Relaxed structures: I4/mmm In(110) on Cmcm CaTi2O4(001)

4 cells of In(110) on 3 of CaTi2O4(001), with [1-1-1] along [310]; the film is strained by +2.7% and −1.5% in the plane and −1.1% along its normal. The learned potential PET-MAD placed the film on the substrate, for up to three pairs of terminations. DFT then relaxed up to 6 Å on each side of the interface, with the rest of the substrate held and the rest of the film rigid, and the same atoms of each slab alone.

The interface (Ca9In20O36Ti18), relaxed in r2SCAN+rVV10:
83
Lattice="4.6051 4.8498 0 -4.6051 4.8498 0 0 0 40.32" pbc="T T F"
O -0.002 2.514 7.323
O -1.537 7.363 7.323
O 1.533 7.363 7.323
Ti -3.071 6.229 7.902
Ti -0.001 6.229 7.902
Ti 3.069 6.229 7.902
O -0.001 0.096 8.401
O -1.536 4.946 8.401
O 1.534 4.946 8.401
Ti -3.068 3.697 8.944
Ti 0.002 3.697 8.944
Ti 3.072 3.697 8.944
O -1.535 2.293 9.509
O 1.535 2.293 9.509
O 0 7.143 9.509
Ca 0.001 1.144 10.889
O -3.071 4.255 10.853
O -0.001 4.255 10.853
O 3.069 4.255 10.853
Ca -1.534 5.994 10.889
Ca 1.536 5.994 10.889
O -1.535 2.261 12.279
O 1.535 2.261 12.279
O 0 7.111 12.279
Ti -3.07 3.65 12.708
Ti 0 3.65 12.708
Ti 3.07 3.65 12.708
O 0 0 13.351
O -1.535 4.85 13.351
O 1.535 4.85 13.351
Ti -3.07 6.05 13.993
Ti 0 6.05 13.993
Ti 3.07 6.05 13.993
O 0 2.589 14.422
O -1.535 7.438 14.422
O 1.535 7.438 14.422
Ca -1.535 3.679 15.857
Ca 1.535 3.679 15.857
O -3.07 5.444 15.857
O 0 5.444 15.857
O 3.07 5.444 15.857
Ca 0 8.528 15.857
O -0.001 2.552 17.275
O -1.541 7.398 17.274
O 1.537 7.398 17.274
Ti -3.074 6.06 17.703
Ti -0.002 6.062 17.697
Ti 3.07 6.06 17.702
O -1.533 4.796 18.233
O 1.528 4.798 18.237
O -0.002 9.63 18.193
Ti -0.003 3.627 19.039
Ti -3.075 3.669 19.024
Ti 3.07 3.666 19.024
O -1.524 2.244 19.468
O 1.52 2.244 19.469
O -0.004 7.101 19.453
O -3.09 4.426 20.628
O -0.006 4.416 20.634
O 3.082 4.423 20.63
Ca -1.541 5.999 20.918
Ca 1.531 5.996 20.897
Ca -0.007 1.142 21.129
In -0.081 8.396 23.698
In -0.088 3.875 23.755
In -2.554 6.227 23.956
In 2.365 6.261 23.967
In -2.432 3.805 26.021
In 2.229 3.796 25.997
In -0.094 6.18 26.029
In -0.092 1.342 26.093
In 1.04 2.561 28.648
In -1.263 4.986 28.648
In 3.342 4.986 28.648
In 1.04 7.411 28.648
In -1.263 2.555 30.951
In -3.565 4.98 30.951
In 1.04 4.98 30.951
In -1.263 7.405 30.951
In 1.041 2.561 33.279
In -1.262 4.986 33.279
In 3.343 4.986 33.279
In 1.04 7.411 33.279

The strained slab of I4/mmm In(110) alone (In20), relaxed in r2SCAN+rVV10:
20
Lattice="4.6051 4.8498 0 -4.6051 4.8498 0 0 0 22.4" pbc="T T F"
In 0.024 3.646 6.446
In -2.279 6.071 6.446
In 2.326 6.071 6.446
In 0.024 8.496 6.446
In 0.024 1.219 8.802
In -2.279 3.644 8.802
In 2.327 3.644 8.802
In 0.024 6.069 8.802
In 0.025 3.64 11.2
In -2.278 6.065 11.2
In 2.327 6.065 11.2
In 0.025 8.49 11.2
In 0.025 1.209 13.502
In -2.278 3.634 13.502
In 2.328 3.634 13.502
In 0.025 6.059 13.502
In 0.026 3.64 15.831
In -2.277 6.065 15.831
In 2.328 6.065 15.831
In 0.026 8.489 15.831

The interface (Ca9In20O36Ti18), relaxed in r2SCAN+rVV10:
83
Lattice="4.6051 4.8498 0 -4.6051 4.8498 0 0 0 38.4" pbc="T T F"
Ca 0.004 1.045 6.838
O -3.068 4.346 6.811
O 0.003 4.346 6.811
O 3.073 4.346 6.811
Ca -1.531 5.895 6.838
Ca 1.539 5.895 6.838
O -1.533 2.244 8.075
O 1.537 2.244 8.075
O 0.002 7.094 8.075
Ti -3.065 3.652 8.52
Ti 0.005 3.652 8.52
Ti 3.075 3.653 8.52
O -4.602 4.849 9.215
O -1.532 4.849 9.215
O 1.538 4.849 9.215
Ti -3.068 6.056 9.857
Ti 0.002 6.056 9.857
Ti 3.072 6.056 9.857
O 0.001 2.586 10.257
O -1.534 7.436 10.257
O 1.536 7.436 10.257
Ca -1.535 3.679 11.686
Ca 1.535 3.679 11.686
O -3.07 5.444 11.686
O 0 5.444 11.686
O 3.07 5.444 11.686
Ca 0 8.528 11.686
O 0 2.589 13.121
O -1.535 7.438 13.121
O 1.535 7.438 13.121
Ti -3.07 6.05 13.55
Ti 0 6.05 13.55
Ti 3.07 6.05 13.55
O 0 0 14.193
O -1.535 4.85 14.193
O 1.535 4.85 14.193
Ti -3.07 3.65 14.835
Ti 0 3.65 14.835
Ti 3.07 3.65 14.835
O -1.535 2.261 15.264
O 1.535 2.261 15.264
O 0 7.111 15.264
O -3.068 4.278 16.635
Ca 0.002 1.182 16.72
O 0 4.265 16.661
O 3.078 4.267 16.657
Ca -1.53 6.029 16.716
Ca 1.54 6.014 16.719
O -1.526 2.319 18.096
O 1.543 2.347 18.109
O 0.004 7.16 18.086
Ti -3.061 3.675 18.558
Ti -0.004 3.683 18.592
Ti 3.084 3.679 18.59
O 0.021 0.126 19.001
O -1.546 4.975 19.011
O 1.547 4.963 19.041
Ti -3.065 6.137 19.781
Ti 0.016 6.147 19.809
Ti 3.068 6.142 19.821
O 1.524 7.481 20.141
O -0.014 2.554 20.212
O -1.485 7.416 20.201
In -0.357 3.96 22.161
In 3.739 4.001 22.162
In 1.695 6.452 22.535
In -2.894 5.918 22.667
In 1.707 3.944 24.647
In -0.534 1.558 24.703
In -0.584 6.511 24.659
In -2.791 3.848 24.786
In -0.493 4.024 27.054
In -2.795 6.449 27.054
In 1.81 6.449 27.054
In -0.493 8.874 27.054
In -0.493 1.593 29.356
In -2.795 4.018 29.356
In 1.81 4.018 29.356
In -0.493 6.443 29.356
In -0.492 4.024 31.685
In -2.795 6.449 31.685
In 1.811 6.449 31.685
In -0.492 8.873 31.685
